Relaxed structures from a DFT study of perovskite SrTiO3; (001) film clamped to the lattice of SrMoO3

They can include metastable forms, forms that only their symmetry keeps from distorting, and reference structures, such as a clean host or a free molecule. Many lattices were held, and may come from another functional. Learned potentials proposed many of the starting structures, and made any amorphous part.

A crystal, started in the perovskite structure (SrTiO3), relaxed in PBEsol while clamped as a (001) film:
{"group": "Ima2", "cell": {"a": 7.689, "b": 5.588, "c": 5.588}, "sites": [["O", "4b", 0.25, 0.0348, 0.7749], ["O", "8c", 0.0174, 0.7478, 0.0199], ["Sr", "4b", 0.25, 0.0011, 0.2487], ["Ti", "4a", 0, 0, 0.7445]]}

A crystal, started in the perovskite structure (SrTiO3), relaxed in r2SCAN+rVV10 while clamped as a (001) film:
{"group": "Ima2", "cell": {"a": 7.703, "b": 5.602, "c": 5.602}, "sites": [["O", "4b", 0.25, 0.0282, 0.7737], ["O", "8c", 0.014, 0.7476, 0.0197], ["Sr", "4b", 0.25, 0.0012, 0.25], ["Ti", "4a", 0, 0, 0.7448]]}

A crystal, started in the perovskite structure (SrTiO3), relaxed in LDA while clamped as a (001) film:
{"group": "Ima2", "cell": {"a": 7.612, "b": 5.542, "c": 5.542}, "sites": [["O", "4b", 0.25, 0.0378, 0.7744], ["O", "8c", 0.0189, 0.7482, 0.0183], ["Sr", "4b", 0.25, 0.0007, 0.2502], ["Ti", "4a", 0, 0, 0.7467]]}
